Relaxed structures from a DFT study of the reaction Si-H* + SiMe3(NHSiMe3) → Si-SiMe3* + SiMe3(NH2) (ligand exchange on a hydrogen-ended surface) on Si(100)-(2×1), with one H on each dimer atom

They can include metastable forms, forms that only their symmetry keeps from distorting, and reference structures, such as a clean host or a free molecule. Many lattices were held, and may come from another functional. Learned potentials proposed many of the starting structures, and made any amorphous part.

A slab (6 C, 43 H, 1 N and 58 Si atoms), relaxed in r2SCAN+rVV10 with the first 32 atoms held:
108
Lattice="10.8715 0 0 0 10.8715 0 0 0 30" pbc="T T F"
H 0.806 0.806 6.006
H 6.239 0.804 6
H 1.912 1.912 6.006
H 7.35 1.914 6
H 3.524 3.524 6.006
H 8.957 3.522 6
H 4.63 4.63 6.006
H 10.068 4.632 6
H 0.804 6.239 6
H 6.242 6.242 6.006
H 7.348 7.348 6.006
H 1.914 7.35 6
H 3.522 8.957 6
H 8.959 8.959 6.006
H 4.632 10.068 6
H 10.066 10.066 6.006
Si 0 0 6.928
Si 5.436 0 6.928
Si 2.718 2.718 6.928
Si 8.154 2.718 6.928
Si 0 5.436 6.928
Si 5.436 5.436 6.928
Si 2.718 8.154 6.928
Si 8.154 8.154 6.928
Si 4.077 1.359 8.287
Si 9.513 1.359 8.287
Si 1.359 4.077 8.287
Si 6.795 4.077 8.287
Si 4.077 6.795 8.287
Si 9.513 6.795 8.287
Si 1.359 9.513 8.287
Si 6.795 9.513 8.287
Si 8.129 0.024 9.643
Si 5.459 2.695 9.643
Si 10.85 2.741 9.642
Si 8.178 5.412 9.641
Si 2.696 5.458 9.643
Si 0.023 8.131 9.643
Si 5.412 8.178 9.641
Si 2.742 10.849 9.642
Si 1.363 1.361 10.915
Si 4.076 4.075 10.918
Si 6.794 6.795 10.911
Si 9.511 9.513 10.915
Si 6.794 1.359 11.084
Si 9.512 4.075 11.081
Si 1.361 6.796 11.082
Si 4.077 9.514 11.083
Si 0 0.003 12.225
Si 2.721 2.715 12.236
Si 5.436 5.438 12.227
Si 8.15 8.152 12.226
Si 5.433 0.001 12.487
Si 8.153 2.718 12.483
Si 0.001 5.433 12.477
Si 2.72 8.156 12.483
Si 9.591 1.282 13.719
Si 3.998 1.433 13.736
Si 1.433 3.999 13.721
Si 6.717 4.155 13.719
Si 4.155 6.719 13.721
Si 9.434 6.867 13.712
Si 6.871 9.434 13.72
Si 1.282 9.593 13.717
Si 2.201 0.506 14.948
Si 0.502 2.213 14.943
Si 4.928 3.233 14.94
Si 3.222 4.932 14.937
Si 7.65 5.94 14.938
Si 5.948 7.643 14.939
Si 10.365 8.654 14.923
Si 8.665 10.36 14.93
H 2.562 0.117 16.341
H 0.121 2.603 16.332
H 5.312 2.882 16.337
H 2.848 5.31 16.332
H 8.029 5.565 16.333
H 5.576 8.013 16.338
H 10.748 8.262 16.312
H 8.294 10.724 16.326
H 5.694 0.086 16.719
H 7.99 2.073 17.499
H 10.687 10.463 17.473
C 5.32 0.146 17.748
H 4.542 0.915 17.772
H 4.841 10.062 17.985
H 10.425 1.047 18.434
H 7.465 9.271 18.439
C 7.557 2.127 18.503
H 6.863 2.974 18.525
C 10.661 10.852 18.496
H 9.724 7.681 18.555
N 7.799 10.084 18.943
H 0.801 10.761 18.909
Si 6.683 0.537 18.967
H 8.369 2.357 19.201
Si 9.415 9.932 19.549
C 9.836 8.113 19.555
H 0 7.944 19.866
H 9.186 7.553 20.235
C 5.925 0.766 20.662
H 5.206 1.592 20.666
H 5.399 10.734 20.982
H 9.249 0.842 21.28
C 9.495 10.647 21.275
H 6.686 0.987 21.416
H 10.503 10.547 21.691
H 8.798 10.143 21.95

A slab (6 C, 43 H, 1 N and 58 Si atoms), relaxed in r2SCAN+rVV10 with the first 32 atoms held:
108
Lattice="10.8715 0 0 0 10.8715 0 0 0 30" pbc="T T F"
H 0.806 0.806 6.006
H 6.239 0.804 6
H 1.912 1.912 6.006
H 7.35 1.914 6
H 3.524 3.524 6.006
H 8.957 3.522 6
H 4.63 4.63 6.006
H 10.068 4.632 6
H 0.804 6.239 6
H 6.242 6.242 6.006
H 7.348 7.348 6.006
H 1.914 7.35 6
H 3.522 8.957 6
H 8.959 8.959 6.006
H 4.632 10.068 6
H 10.066 10.066 6.006
Si 0 0 6.928
Si 5.436 0 6.928
Si 2.718 2.718 6.928
Si 8.154 2.718 6.928
Si 0 5.436 6.928
Si 5.436 5.436 6.928
Si 2.718 8.154 6.928
Si 8.154 8.154 6.928
Si 4.077 1.359 8.287
Si 9.513 1.359 8.287
Si 1.359 4.077 8.287
Si 6.795 4.077 8.287
Si 4.077 6.795 8.287
Si 9.513 6.795 8.287
Si 1.359 9.513 8.287
Si 6.795 9.513 8.287
Si 8.133 0.021 9.643
Si 5.462 2.691 9.642
Si 10.846 2.742 9.642
Si 8.177 5.414 9.644
Si 2.695 5.458 9.64
Si 0.021 8.13 9.642
Si 5.416 8.175 9.643
Si 2.745 10.849 9.641
Si 1.36 1.361 10.908
Si 4.078 4.075 10.91
Si 6.801 6.799 10.921
Si 9.511 9.509 10.919
Si 6.801 1.358 11.085
Si 9.507 4.073 11.086
Si 1.357 6.792 11.079
Si 4.084 9.516 11.081
Si 0.005 0 12.22
Si 2.714 2.723 12.223
Si 5.442 5.428 12.222
Si 8.151 8.161 12.249
Si 8.159 2.709 12.496
Si 10.864 5.436 12.481
Si 2.72 8.153 12.468
Si 5.45 10.869 12.488
Si 9.596 1.259 13.724
Si 4 1.434 13.705
Si 1.429 4.003 13.717
Si 6.711 4.145 13.729
Si 4.159 6.723 13.698
Si 9.432 6.866 13.733
Si 1.285 9.583 13.705
Si 6.888 9.453 13.756
Si 2.223 0.492 14.918
Si 0.53 2.191 14.919
Si 4.889 3.24 14.922
Si 3.213 4.952 14.917
Si 7.634 5.937 14.942
Si 5.937 7.645 14.934
Si 10.362 8.67 14.926
Si 8.666 10.381 15.016
H 2.599 0.122 16.317
H 0.208 2.543 16.328
H 5.186 2.877 16.337
H 2.869 5.339 16.316
H 7.991 5.559 16.341
H 5.537 7.986 16.332
H 10.78 8.288 16.308
H 7.223 2.405 16.456
H 0.157 5.741 16.632
H 8.947 2.642 16.754
C 8.048 2.141 17.12
Si 8.307 0.289 17.226
H 10.086 4.478 17.43
H 5.898 10.537 17.415
C 0.01 5.214 17.582
H 10.759 0.214 17.709
H 8.892 7.719 17.711
H 0.933 4.667 17.8
C 6.803 10.362 18.005
H 7.816 2.545 18.113
H 6.933 9.283 18.119
C 9.842 10.821 18.245
H 1.169 8.184 18.337
H 9.904 9.771 18.541
N 8.973 7.289 18.625
H 8.097 6.829 18.839
Si 10.424 6.395 18.963
H 6.641 10.781 19.005
H 9.809 0.554 19.16
C 0.963 7.589 19.233
H 1.881 7.046 19.481
H 0.747 8.284 20.051
H 9.255 4.724 20.388
C 10.087 5.423 20.521
H 0.092 4.835 20.811
H 9.838 6.085 21.356

A slab (6 C, 43 H, 1 N and 58 Si atoms), relaxed in r2SCAN+rVV10 with the first 32 atoms held:
108
Lattice="10.8715 0 0 0 10.8715 0 0 0 30" pbc="T T F"
H 0.806 0.806 6.005
H 6.239 0.804 6
H 1.912 1.912 6.005
H 7.35 1.914 6
H 3.524 3.524 6.005
H 8.957 3.522 6
H 4.63 4.63 6.005
H 10.068 4.632 6
H 0.804 6.239 6
H 6.242 6.242 6.005
H 7.348 7.348 6.005
H 1.914 7.35 6
H 3.522 8.957 6
H 8.959 8.959 6.005
H 4.632 10.068 6
H 10.066 10.066 6.005
Si 0 0 6.928
Si 5.436 0 6.928
Si 2.718 2.718 6.928
Si 8.154 2.718 6.928
Si 0 5.436 6.928
Si 5.436 5.436 6.928
Si 2.718 8.154 6.928
Si 8.154 8.154 6.928
Si 4.077 1.359 8.287
Si 9.513 1.359 8.287
Si 1.359 4.077 8.287
Si 6.795 4.077 8.287
Si 4.077 6.795 8.287
Si 9.513 6.795 8.287
Si 1.359 9.513 8.287
Si 6.795 9.513 8.287
Si 8.13 0.024 9.643
Si 5.46 2.694 9.641
Si 10.847 2.742 9.642
Si 8.177 5.412 9.642
Si 2.694 5.459 9.642
Si 0.021 8.132 9.642
Si 5.413 8.176 9.643
Si 2.741 10.849 9.641
Si 1.359 1.36 10.913
Si 4.078 4.075 10.913
Si 6.796 6.793 10.916
Si 9.511 9.513 10.916
Si 6.797 1.362 11.083
Si 9.511 4.078 11.084
Si 1.356 6.795 11.081
Si 4.076 9.512 11.081
Si 0 0.003 12.228
Si 2.718 2.718 12.227
Si 5.438 5.43 12.228
Si 8.153 8.153 12.231
Si 5.436 0.002 12.478
Si 8.154 2.721 12.489
Si 10.868 5.438 12.485
Si 2.714 8.154 12.479
Si 9.592 1.283 13.724
Si 3.999 1.435 13.717
Si 1.436 4 13.717
Si 6.719 4.157 13.732
Si 4.15 6.715 13.709
Si 9.433 6.874 13.728
Si 6.87 9.438 13.717
Si 1.279 9.59 13.72
Si 2.213 0.505 14.937
Si 0.515 2.21 14.938
Si 4.923 3.225 14.938
Si 3.223 4.931 14.935
Si 7.638 5.954 14.947
Si 5.93 7.65 14.928
Si 10.363 8.666 14.943
Si 8.659 10.366 14.935
H 2.591 0.129 16.333
H 0.161 2.592 16.335
H 5.284 2.841 16.336
H 2.847 5.31 16.329
H 8.007 5.597 16.346
H 5.526 8.022 16.315
H 10.75 8.293 16.336
H 8.263 10.745 16.322
H 8.31 2.445 16.689
H 7.701 8.436 17.401
C 8.312 2.869 17.699
H 9.104 3.623 17.74
H 10.282 0.217 17.811
H 7.359 3.39 17.843
H 6.492 0.743 18.261
C 8.025 8.434 18.447
H 4.846 9.399 18.378
H 9.097 8.655 18.458
N 7.253 0.424 18.849
C 10.195 0.684 18.798
H 7.889 7.418 18.833
H 0.156 1.386 18.91
Si 8.552 1.558 19.01
C 5.241 9.274 19.392
Si 7.062 9.685 19.458
H 10.331 10.769 19.547
H 5.053 8.237 19.686
H 4.663 9.922 20.057
C 8.547 2.377 20.692
H 9.349 3.118 20.777
H 7.597 2.89 20.875
C 7.695 9.611 21.216
H 8.757 9.869 21.277
H 8.686 1.646 21.493
H 7.585 8.602 21.625
H 7.148 10.3 21.867

A slab (6 C, 43 H, 1 N and 58 Si atoms), relaxed in r2SCAN+rVV10 with the first 32 atoms held:
108
Lattice="10.8715 0 0 0 10.8715 0 0 0 30" pbc="T T F"
H 0.806 0.806 6.005
H 6.239 0.804 6
H 1.912 1.912 6.005
H 7.35 1.914 6
H 3.524 3.524 6.005
H 8.957 3.522 6
H 4.63 4.63 6.005
H 10.068 4.632 6
H 0.804 6.239 6
H 6.242 6.242 6.005
H 7.348 7.348 6.005
H 1.914 7.35 6
H 3.522 8.957 6
H 8.959 8.959 6.005
H 4.632 10.068 6
H 10.066 10.066 6.005
Si 0 0 6.928
Si 5.436 0 6.928
Si 2.718 2.718 6.928
Si 8.154 2.718 6.928
Si 0 5.436 6.928
Si 5.436 5.436 6.928
Si 2.718 8.154 6.928
Si 8.154 8.154 6.928
Si 4.077 1.359 8.287
Si 9.513 1.359 8.287
Si 1.359 4.077 8.287
Si 6.795 4.077 8.287
Si 4.077 6.795 8.287
Si 9.513 6.795 8.287
Si 1.359 9.513 8.287
Si 6.795 9.513 8.287
Si 8.131 0.023 9.642
Si 5.461 2.693 9.641
Si 10.847 2.742 9.642
Si 8.177 5.412 9.642
Si 2.695 5.459 9.642
Si 0.022 8.132 9.642
Si 5.413 8.176 9.642
Si 2.741 10.848 9.642
Si 1.358 1.359 10.913
Si 4.079 4.076 10.912
Si 6.796 6.795 10.915
Si 9.512 9.513 10.917
Si 6.797 1.359 11.082
Si 9.512 4.077 11.082
Si 1.359 6.796 11.08
Si 4.076 9.511 11.081
Si 10.869 0.004 12.23
Si 2.718 2.72 12.222
Si 5.438 5.434 12.227
Si 8.154 8.152 12.231
Si 8.155 2.717 12.485
Si -0.001 5.438 12.48
Si 2.717 8.154 12.482
Si 5.438 10.869 12.478
Si 9.59 1.285 13.726
Si 3.999 1.432 13.709
Si 1.437 4.002 13.713
Si 6.722 4.155 13.724
Si 4.155 6.716 13.716
Si 9.437 6.871 13.724
Si 6.871 9.435 13.722
Si 1.279 9.59 13.72
Si 2.207 0.513 14.927
Si 0.513 2.216 14.932
Si 4.92 3.226 14.919
Si 3.223 4.931 14.935
Si 7.647 5.944 14.944
Si 5.943 7.64 14.934
Si 10.364 8.662 14.942
Si 8.661 10.364 14.936
H 2.575 0.153 16.326
H 0.172 2.595 16.331
H 5.288 2.838 16.312
H 2.852 5.301 16.333
H 8.018 5.582 16.343
H 5.564 7.999 16.33
H 10.744 8.286 16.336
H 8.274 10.739 16.323
H 7.914 2.714 16.686
H 4.289 9.723 17.418
H 9.026 1.737 17.647
C 8.367 2.61 17.679
H 7.314 9.115 17.799
H 5.367 1.298 17.883
H 8.99 3.494 17.852
H 5.549 4.233 18.231
C 4.223 9.704 18.51
N 5.984 1.112 18.666
H 4.046 8.666 18.807
H 3.344 10.289 18.801
C 7.224 9.263 18.879
Si 7.067 2.416 19.015
C 6.118 4.024 19.143
H 8.172 9.683 19.233
H 6.799 4.866 19.303
H 7.107 8.278 19.343
Si 5.779 10.38 19.297
H 5.409 3.999 19.976
H 8.455 1.111 20.631
C 7.93 2.072 20.635
H 8.677 2.849 20.827
C 5.584 10.388 21.156
H 4.817 0.228 21.475
H 7.232 2.069 21.475
H 5.283 9.394 21.503
H 6.513 10.643 21.672

A slab (6 C, 43 H, 1 N and 58 Si atoms), relaxed in r2SCAN+rVV10 with the first 32 atoms held:
108
Lattice="10.8715 0 0 0 10.8715 0 0 0 30" pbc="T T F"
H 0.806 0.806 6.005
H 6.239 0.804 6
H 1.912 1.912 6.005
H 7.35 1.914 6
H 3.524 3.524 6.005
H 8.957 3.522 6
H 4.63 4.63 6.005
H 10.068 4.632 6
H 0.804 6.239 6
H 6.242 6.242 6.005
H 7.348 7.348 6.005
H 1.914 7.35 6
H 3.522 8.957 6
H 8.959 8.959 6.005
H 4.632 10.068 6
H 10.066 10.066 6.005
Si 0 0 6.928
Si 5.436 0 6.928
Si 2.718 2.718 6.928
Si 8.154 2.718 6.928
Si 0 5.436 6.928
Si 5.436 5.436 6.928
Si 2.718 8.154 6.928
Si 8.154 8.154 6.928
Si 4.077 1.359 8.287
Si 9.513 1.359 8.287
Si 1.359 4.077 8.287
Si 6.795 4.077 8.287
Si 4.077 6.795 8.287
Si 9.513 6.795 8.287
Si 1.359 9.513 8.287
Si 6.795 9.513 8.287
Si 8.131 0.024 9.642
Si 5.459 2.695 9.643
Si 10.848 2.741 9.641
Si 8.177 5.412 9.642
Si 2.696 5.459 9.643
Si 0.024 8.13 9.642
Si 5.411 8.176 9.641
Si 2.742 10.848 9.641
Si 1.36 1.36 10.913
Si 4.077 4.077 10.916
Si 6.793 6.794 10.913
Si 9.513 9.514 10.914
Si 6.797 1.361 11.083
Si 9.512 4.076 11.082
Si 1.36 6.795 11.083
Si 4.075 9.511 11.082
Si 0.005 -0.001 12.228
Si 2.715 2.721 12.228
Si 5.439 5.434 12.232
Si 8.149 8.156 12.223
Si 5.435 0.001 12.478
Si 8.155 2.719 12.486
Si 10.87 5.435 12.48
Si 2.718 8.154 12.486
Si 9.596 1.282 13.718
Si 3.997 1.436 13.714
Si 1.433 4 13.724
Si 6.721 4.155 13.731
Si 4.156 6.717 13.723
Si 9.431 6.874 13.709
Si 6.87 9.438 13.718
Si 1.282 9.59 13.727
Si 2.216 0.508 14.943
Si 0.509 2.208 14.944
Si 4.925 3.222 14.936
Si 3.226 4.928 14.939
Si 7.649 5.951 14.942
Si 5.944 7.65 14.939
Si 10.36 8.654 14.933
Si 8.661 10.368 14.932
H 2.61 0.14 16.334
H 0.129 2.586 16.338
H 5.288 2.834 16.33
H 2.851 5.3 16.336
H 8.036 5.591 16.336
H 5.568 8.03 16.334
H 10.733 8.242 16.316
H 8.281 10.772 16.317
H 10.864 10.623 17.38
H 8.215 3.188 17.47
H 8.269 8.694 17.689
H 6.672 3.071 18.322
C 7.734 3.306 18.447
H 0.842 9.475 18.425
C 0.202 10.364 18.423
H 7.539 0.328 18.746
H 7.803 4.361 18.73
C 8.589 8.567 18.729
H 9.228 7.679 18.766
H 0.78 0.316 18.854
H 10.861 2.644 18.964
N 8.418 0.559 19.194
H 7.697 8.356 19.328
Si 9.485 10.078 19.373
Si 8.532 2.203 19.726
C 10.331 2.674 19.921
H 10.401 3.696 20.308
H 10.865 2.027 20.623
C 9.922 9.803 21.171
H 6.607 2.162 21.295
H 10.61 8.959 21.287
C 7.661 2.45 21.363
H 10.408 10.68 21.611
H 7.7 3.495 21.687
H 9.027 9.591 21.764
H 8.117 1.839 22.148

A slab (6 C, 43 H, 1 N and 58 Si atoms), relaxed in r2SCAN+rVV10 with the first 32 atoms held:
108
Lattice="10.8715 0 0 0 10.8715 0 0 0 30" pbc="T T F"
H 0.806 0.806 6.006
H 6.239 0.804 6
H 1.912 1.912 6.006
H 7.35 1.914 6
H 3.524 3.524 6.006
H 8.957 3.522 6
H 4.63 4.63 6.006
H 10.068 4.632 6
H 0.804 6.239 6
H 6.242 6.242 6.006
H 7.348 7.348 6.006
H 1.914 7.35 6
H 3.522 8.957 6
H 8.959 8.959 6.006
H 4.632 10.068 6
H 10.066 10.066 6.006
Si 0 0 6.928
Si 5.436 0 6.928
Si 2.718 2.718 6.928
Si 8.154 2.718 6.928
Si 0 5.436 6.928
Si 5.436 5.436 6.928
Si 2.718 8.154 6.928
Si 8.154 8.154 6.928
Si 4.077 1.359 8.287
Si 9.513 1.359 8.287
Si 1.359 4.077 8.287
Si 6.795 4.077 8.287
Si 4.077 6.795 8.287
Si 9.513 6.795 8.287
Si 1.359 9.513 8.287
Si 6.795 9.513 8.287
Si 8.131 0.024 9.643
Si 5.46 2.694 9.641
Si 10.848 2.742 9.643
Si 8.178 5.412 9.641
Si 2.695 5.459 9.643
Si 0.022 8.132 9.642
Si 5.414 8.176 9.643
Si 2.741 10.849 9.641
Si 1.36 1.359 10.914
Si 4.078 4.074 10.912
Si 6.797 6.792 10.915
Si 9.512 9.514 10.917
Si 6.797 1.362 11.083
Si 9.512 4.077 11.084
Si 1.356 6.795 11.081
Si 4.075 9.512 11.08
Si 0.002 0.002 12.23
Si 2.718 2.718 12.227
Si 5.439 5.428 12.227
Si 8.154 8.152 12.228
Si 5.435 0.001 12.477
Si 8.155 2.721 12.489
Si 10.869 5.438 12.484
Si 2.714 8.154 12.479
Si 9.592 1.283 13.723
Si 3.999 1.434 13.717
Si 1.436 3.999 13.718
Si 6.72 4.156 13.732
Si 4.15 6.713 13.706
Si 9.434 6.875 13.726
Si 6.869 9.437 13.712
Si 1.28 9.589 13.723
Si 2.213 0.505 14.939
Si 0.514 2.209 14.939
Si 4.924 3.224 14.937
Si 3.224 4.93 14.934
Si 7.64 5.955 14.945
Si 5.93 7.648 14.922
Si 10.362 8.666 14.945
Si 8.656 10.366 14.932
H 2.593 0.13 16.334
H 0.157 2.593 16.335
H 5.283 2.838 16.334
H 2.85 5.311 16.328
H 8.01 5.6 16.343
H 5.525 8.016 16.31
H 10.744 8.293 16.338
H 8.252 10.746 16.315
H 8.289 2.51 16.666
H 7.689 8.441 17.379
C 8.289 2.909 17.687
H 10.212 0.211 17.77
H 7.348 3.45 17.833
H 9.1 3.642 17.755
H 4.771 9.512 18.131
H 6.435 0.795 18.161
C 7.935 8.45 18.445
H 9.006 8.66 18.532
N 7.174 0.453 18.762
C 10.123 0.673 18.759
H 7.761 7.44 18.833
H 0.089 1.368 18.881
Si 8.489 1.562 18.968
C 5.097 9.346 19.163
H 4.871 8.304 19.411
Si 6.915 9.722 19.368
H 10.248 10.753 19.506
H 4.488 9.985 19.81
C 8.47 2.346 20.668
H 9.271 3.085 20.774
H 7.519 2.854 20.852
C 7.409 9.643 21.17
H 8.472 9.865 21.307
H 8.603 1.599 21.456
H 7.236 8.641 21.577
H 6.84 10.356 21.772

A slab (3 C, 32 H and 57 Si atoms), relaxed in r2SCAN+rVV10 with the first 32 atoms held:
92
Lattice="10.8715 0 0 0 10.8715 0 0 0 30" pbc="T T F"
H 0.806 0.806 6.005
H 6.239 0.804 6
H 1.912 1.912 6.005
H 7.35 1.914 6
H 3.524 3.524 6.005
H 8.957 3.522 6
H 4.63 4.63 6.005
H 10.068 4.632 6
H 0.804 6.239 6
H 6.242 6.242 6.005
H 7.348 7.348 6.005
H 1.914 7.35 6
H 3.522 8.957 6
H 8.959 8.959 6.005
H 4.632 10.068 6
H 10.066 10.066 6.005
Si 0 0 6.928
Si 5.436 0 6.928
Si 2.718 2.718 6.928
Si 8.154 2.718 6.928
Si 0 5.436 6.928
Si 5.436 5.436 6.928
Si 2.718 8.154 6.928
Si 8.154 8.154 6.928
Si 4.077 1.359 8.287
Si 9.513 1.359 8.287
Si 1.359 4.077 8.287
Si 6.795 4.077 8.287
Si 4.077 6.795 8.287
Si 9.513 6.795 8.287
Si 1.359 9.513 8.287
Si 6.795 9.513 8.287
Si 8.131 0.023 9.642
Si 5.463 2.691 9.64
Si 10.847 2.742 9.643
Si 8.176 5.413 9.642
Si 2.695 5.459 9.641
Si 0.021 8.132 9.641
Si 5.412 8.177 9.644
Si 2.743 10.848 9.641
Si 1.359 1.357 10.912
Si 4.08 4.073 10.907
Si 6.797 6.797 10.917
Si 9.51 9.512 10.917
Si 6.798 1.357 11.084
Si 9.509 4.077 11.084
Si 1.357 6.795 11.078
Si 4.077 9.513 11.085
Si 10.87 0.001 12.227
Si 2.721 2.717 12.22
Si 5.437 5.429 12.222
Si 8.15 8.159 12.237
Si 8.156 2.713 12.488
Si 10.867 5.442 12.48
Si 2.711 8.155 12.48
Si 5.443 10.868 12.486
Si 9.587 1.268 13.725
Si 4.003 1.435 13.714
Si 1.436 4.002 13.704
Si 6.715 4.149 13.722
Si 4.151 6.715 13.704
Si 9.435 6.881 13.727
Si 6.884 9.446 13.738
Si 1.271 9.587 13.722
Si 2.215 0.502 14.927
Si 0.522 2.208 14.918
Si 4.911 3.234 14.933
Si 3.216 4.936 14.925
Si 7.645 5.941 14.933
Si 5.94 7.636 14.922
Si 10.344 8.682 14.951
Si 8.639 10.397 15.008
H 2.587 0.134 16.326
H 0.206 2.599 16.322
H 7.776 2.658 16.292
H 5.259 2.868 16.338
H 2.838 5.313 16.32
H 8.012 5.57 16.332
H 5.537 7.957 16.321
H 10.754 8.281 16.331
H 5.536 0.155 16.602
Si 7.971 0.309 17.146
C 8.143 2.176 17.203
H 9.181 2.483 17.344
C 6.174 10.742 17.447
H 6.035 9.673 17.621
H 7.556 2.572 18.04
H 5.81 0.41 18.329
H 10.113 10.674 18.306
H 8.988 9.32 18.458
C 9.062 10.412 18.46
H 8.77 10.767 19.455

A slab (3 C, 32 H and 57 Si atoms), relaxed in r2SCAN+rVV10 with the first 32 atoms held:
92
Lattice="10.8715 0 0 0 10.8715 0 0 0 30" pbc="T T F"
H 0.806 0.806 6.005
H 6.239 0.804 6
H 1.912 1.912 6.005
H 7.35 1.914 6
H 3.524 3.524 6.005
H 8.957 3.522 6
H 4.63 4.63 6.005
H 10.068 4.632 6
H 0.804 6.239 6
H 6.242 6.242 6.005
H 7.348 7.348 6.005
H 1.914 7.35 6
H 3.522 8.957 6
H 8.959 8.959 6.005
H 4.632 10.068 6
H 10.066 10.066 6.005
Si 0 0 6.928
Si 5.436 0 6.928
Si 2.718 2.718 6.928
Si 8.154 2.718 6.928
Si 0 5.436 6.928
Si 5.436 5.436 6.928
Si 2.718 8.154 6.928
Si 8.154 8.154 6.928
Si 4.077 1.359 8.287
Si 9.513 1.359 8.287
Si 1.359 4.077 8.287
Si 6.795 4.077 8.287
Si 4.077 6.795 8.287
Si 9.513 6.795 8.287
Si 1.359 9.513 8.287
Si 6.795 9.513 8.287
Si 8.131 0.022 9.642
Si 5.463 2.691 9.639
Si 10.848 2.742 9.643
Si 8.177 5.413 9.642
Si 2.694 5.459 9.641
Si 0.021 8.132 9.642
Si 5.412 8.177 9.644
Si 2.742 10.848 9.641
Si 1.359 1.358 10.914
Si 4.079 4.073 10.906
Si 6.798 6.797 10.916
Si 9.511 9.513 10.918
Si 6.798 1.358 11.083
Si 9.51 4.077 11.085
Si 1.357 6.797 11.079
Si 4.075 9.514 11.084
Si 10.87 0.003 12.231
Si 2.722 2.717 12.22
Si 5.436 5.43 12.219
Si 8.15 8.158 12.236
Si 8.157 2.713 12.488
Si 10.868 5.443 12.48
Si 2.71 8.156 12.481
Si 5.441 10.868 12.484
Si 9.585 1.269 13.729
Si 4.003 1.435 13.714
Si 1.438 4.003 13.703
Si 6.716 4.151 13.719
Si 4.151 6.715 13.702
Si 9.435 6.881 13.728
Si 6.882 9.445 13.735
Si 1.271 9.589 13.726
Si 2.215 0.505 14.928
Si 0.522 2.211 14.917
Si 4.915 3.234 14.931
Si 3.218 4.936 14.924
Si 7.645 5.94 14.933
Si 5.939 7.635 14.92
Si 10.342 8.683 14.953
Si 8.633 10.396 15.007
H 2.589 0.141 16.328
H 0.209 2.606 16.321
H 5.268 2.869 16.335
H 2.842 5.312 16.319
H 8.009 5.568 16.333
H 5.534 7.952 16.319
H 10.744 8.282 16.336
H 7.807 2.653 16.367
H 5.512 0.216 16.569
Si 7.946 0.278 17.15
C 8.174 2.137 17.259
H 9.223 2.41 17.391
C 6.131 10.762 17.411
H 5.958 9.694 17.559
H 7.611 2.525 18.116
H 5.774 0.417 18.304
H 10.046 10.517 18.325
H 8.849 9.223 18.445
C 8.981 10.309 18.465
H 8.696 10.666 19.46

A slab (3 C, 32 H and 57 Si atoms), relaxed in r2SCAN+rVV10 with the first 32 atoms held:
92
Lattice="10.8715 0 0 0 10.8715 0 0 0 30" pbc="T T F"
H 0.806 0.806 6.005
H 6.239 0.804 6
H 1.912 1.912 6.005
H 7.35 1.914 6
H 3.524 3.524 6.005
H 8.957 3.522 6
H 4.63 4.63 6.005
H 10.068 4.632 6
H 0.804 6.239 6
H 6.242 6.242 6.005
H 7.348 7.348 6.005
H 1.914 7.35 6
H 3.522 8.957 6
H 8.959 8.959 6.005
H 4.632 10.068 6
H 10.066 10.066 6.005
Si 0 0 6.928
Si 5.436 0 6.928
Si 2.718 2.718 6.928
Si 8.154 2.718 6.928
Si 0 5.436 6.928
Si 5.436 5.436 6.928
Si 2.718 8.154 6.928
Si 8.154 8.154 6.928
Si 4.077 1.359 8.287
Si 9.513 1.359 8.287
Si 1.359 4.077 8.287
Si 6.795 4.077 8.287
Si 4.077 6.795 8.287
Si 9.513 6.795 8.287
Si 1.359 9.513 8.287
Si 6.795 9.513 8.287
Si 8.13 0.023 9.644
Si 5.463 2.691 9.641
Si 10.848 2.741 9.641
Si 8.178 5.409 9.642
Si 2.694 5.459 9.641
Si 0.019 8.135 9.642
Si 5.415 8.178 9.64
Si 2.741 10.85 9.644
Si 1.354 1.358 10.917
Si 4.078 4.072 10.908
Si 6.798 6.796 10.911
Si 9.51 9.514 10.922
Si 6.798 1.359 11.089
Si 9.507 4.066 11.084
Si 1.355 6.797 11.076
Si 4.086 9.519 11.08
Si 10.861 0.009 12.239
Si 2.722 2.714 12.223
Si 5.437 5.433 12.216
Si 8.151 8.152 12.234
Si 5.447 -0.001 12.495
Si 8.155 2.708 12.502
Si 10.864 5.433 12.47
Si 2.719 8.162 12.464
Si 4.003 1.438 13.726
Si 1.431 4 13.698
Si 6.713 4.159 13.721
Si 4.148 6.722 13.692
Si 9.435 6.864 13.718
Si 6.891 9.439 13.74
Si 1.291 9.595 13.704
Si 9.577 1.263 13.765
Si 2.211 0.508 14.936
Si 0.516 2.22 14.932
Si 4.905 3.254 14.926
Si 3.206 4.949 14.913
Si 7.637 5.949 14.941
Si 5.924 7.646 14.92
Si 10.384 8.652 14.91
Si 8.668 10.338 15.022
H 2.582 0.126 16.333
H 0.184 2.638 16.325
H 5.244 2.925 16.339
H 2.832 5.328 16.308
H 8.005 5.571 16.338
H 5.497 8.008 16.304
H 10.811 8.256 16.287
H 5.754 0.065 17.055
H 6.628 1.584 17.275
Si 8.203 10.541 17.331
C 6.573 0.543 17.602
H 7.294 8.231 17.658
H 10.568 0.188 17.945
H 9.599 1.664 17.872
H 9.044 8.256 17.914
C 8.12 8.818 18.068
C 9.586 0.614 18.171
H 6.311 0.54 18.666
H 7.959 8.906 19.149
H 9.447 0.573 19.258
